Relaxed surfaces of Ca5Zn3Ge4O16 (P-1)

Miller indices refer to the conventional cell with roughly a = 5.1 Å, b = 11.3 Å, c = 6.5 Å, alpha = 90.0°, beta = 90.0°, gamma = 90.0°. A slab's termination, or an adsorbate's site, needn't be the most stable one. Unless it was free, the lattice is the bulk crystal's, which may come from another functional.

A (010) slab (5 Ca, 4 Ge, 16 O and 3 Zn atoms), relaxed in r2SCAN with the first 11 atoms held:
28
Lattice="5.0686 0 0 0.0855 6.4932 0 0 0 26.0647" pbc="T T F"
Ca 2.584 1.558 11.223
O 3.792 3.351 12.047
O 3.681 6.141 12.001
Ge 2.967 4.727 12.787
O 1.23 4.75 12.779
O 1.398 1.76 13.219
Ca 0 0 13.804
Zn 0.043 3.247 13.804
O 3.756 4.733 14.389
O 3.924 1.743 14.829
Ge 2.188 1.766 14.82
O 1.587 1.507 7.608
Zn 2.683 3.118 8.383
Zn 2.737 6.416 8.396
O 3.534 4.756 8.608
Ge 0.511 1.527 9.022
O 3.836 1.525 9.046
O 1.19 2.941 9.84
O 1.152 0.127 9.888
Ca 5.038 4.773 10.516
O 1.468 0.366 15.618
O 1.358 3.132 15.569
Ca 2.558 4.934 16.428
Ca 5.03 1.719 16.915
O 4.115 6.328 17.579
O 4.046 3.548 17.712
Ge 4.93 4.94 18.148
O 1.486 4.939 18.499

A (010) slab (5 Ca, 4 Ge, 16 O and 3 Zn atoms), relaxed in r2SCAN with the first 10 atoms held:
28
Lattice="5.0686 0 0 0.0855 6.4932 0 0 0 25.7369" pbc="T T F"
O 3.924 1.743 11.116
Ge 2.188 1.766 11.108
O 1.363 3.142 11.848
O 1.473 0.353 11.894
Ca 2.57 4.936 12.672
Ca 5.066 1.72 13.252
O 4.033 6.35 14.041
O 3.99 3.566 14.096
O 1.467 4.951 14.842
Ge 4.793 4.964 14.83
Ca 2.587 1.639 7.786
O 3.758 3.348 8.281
O 3.584 6.269 8.294
Ge 2.993 4.763 9.003
O 1.267 4.745 9.119
O 1.347 1.766 9.52
Zn 0.081 3.333 10.077
Ca 0.093 6.461 10.075
O 3.774 4.738 10.625
O 1.444 1.724 15.129
Zn 2.694 0.205 15.756
Zn 2.697 3.288 15.754
O 3.891 5.003 16.392
O 3.904 1.74 16.558
Ge 0.569 1.739 16.702
O 1.271 0.296 17.426
O 1.286 3.184 17.408
Ca 0.326 5.004 17.94

A (001) slab (20 Ca, 16 Ge, 64 O and 12 Zn atoms), relaxed in r2SCAN:
112
Lattice="10.1372 0 0 4.8979 11.2989 0 0 0 28.0042" pbc="T T F"
O 6.084 9.317 7.635
Zn 5.111 10.937 7.741
O 6.394 3.727 7.825
Zn 7.4 5.366 7.989
O 12.567 8.973 8.056
O 10.107 3.201 8.364
O 6.344 0.555 8.741
O 5.779 6.147 8.737
O 8.932 0.066 8.836
O 1.689 0.329 8.922
Ca 4.475 7.983 8.861
Ge 12.258 10.447 8.9
Ca 7.875 2.283 8.995
O 11.351 6.041 9.032
Ge 7.106 9.883 9.013
Ge 5.309 4.439 9.066
O 8.8 9.711 9.069
O 3.609 4.253 9.158
Ca 2.207 2.503 9.321
Ge 10.296 4.665 9.279
Ca 10.405 8.066 9.314
O 8.661 5.417 9.364
O 6.115 9.33 10.381
O 11.63 9.761 10.444
O 6.178 3.969 10.549
Zn 2.544 5.463 10.533
Ca 9.873 11.298 10.511
O 11.185 4.031 10.704
Ca 0.064 0.027 10.797
O 3.67 7.236 10.855
Zn 7.4 5.446 11.011
O 3.534 1.82 11.056
O 8.654 1.855 11.108
O 9.055 7.664 11.111
O 3.658 4.996 12.32
Ge 4.506 6.561 12.271
O 6.255 6.567 12.253
Ca 7.347 8.754 12.319
O 6.183 1.013 12.407
Ca 5.06 3.156 12.442
O 8.761 5.108 12.4
Ge 9.599 6.698 12.44
Ca 12.465 8.786 12.35
O 8.551 10.738 12.45
Ge 2.885 1.041 12.504
Ge 7.92 1.013 12.474
O 1.144 1.081 12.495
Ca 10.083 3.19 12.508
O 11.33 6.704 12.53
O 13.686 10.751 12.511
O 3.786 7.35 13.679
Zn 12.493 5.684 13.843
O 8.689 7.367 13.819
Zn 5.06 0.015 13.92
O 3.722 1.777 13.87
O 8.713 1.766 13.875
Zn 10.06 0.102 14.084
O 6.159 9.639 14.135
O 11.305 9.65 14.129
O 11.329 4.05 14.185
Zn 7.525 5.732 14.161
O 6.095 4.067 14.325
O 6.332 0.665 15.493
O 8.688 4.712 15.474
Ca 9.935 8.227 15.496
O 8.737 10.335 15.509
Ge 6.996 10.376 15.5
Ge 12.098 10.403 15.53
O 1.33 0.678 15.555
Ge 10.419 4.719 15.564
O 11.257 6.308 15.604
Ca 4.821 8.26 15.562
O 13.836 10.404 15.597
Ca 7.553 2.63 15.654
Ca 2.534 2.662 15.685
Ge 5.375 4.855 15.733
O 6.223 6.42 15.684
O 3.626 4.85 15.751
O 10.963 3.752 16.893
O 6.347 9.596 16.948
O 11.364 9.561 16.896
Zn 12.618 5.97 16.993
O 6.211 4.18 17.15
Ca 4.919 0.091 17.207
O 8.833 7.386 17.3
Ca 10.145 0.118 17.494
Zn 7.337 5.954 17.471
O 3.703 7.447 17.456
O 8.388 1.655 17.56
O 3.766 2.087 17.624
O 11.357 5.999 18.64
Ca 9.614 3.351 18.691
Ge 9.722 6.751 18.726
Ca 7.674 8.913 18.683
O 6.272 7.163 18.846
O 1.081 1.705 18.935
Ge 4.572 6.977 18.938
Ge 2.775 1.533 18.991
O 8.668 5.375 18.972
Ca 12.143 9.134 19.01
Ge 7.76 0.969 19.104
Ca 5.406 3.433 19.143
O 8.192 11.087 19.082
O 6.188 0.051 19.168
O 4.102 5.269 19.267
O 13.674 10.861 19.263
O 9.911 8.215 19.64
O 7.452 2.443 19.949
Zn 12.619 6.05 20.015
O 3.487 7.689 20.179
Zn 4.77 0.48 20.263
O 3.797 2.099 20.369
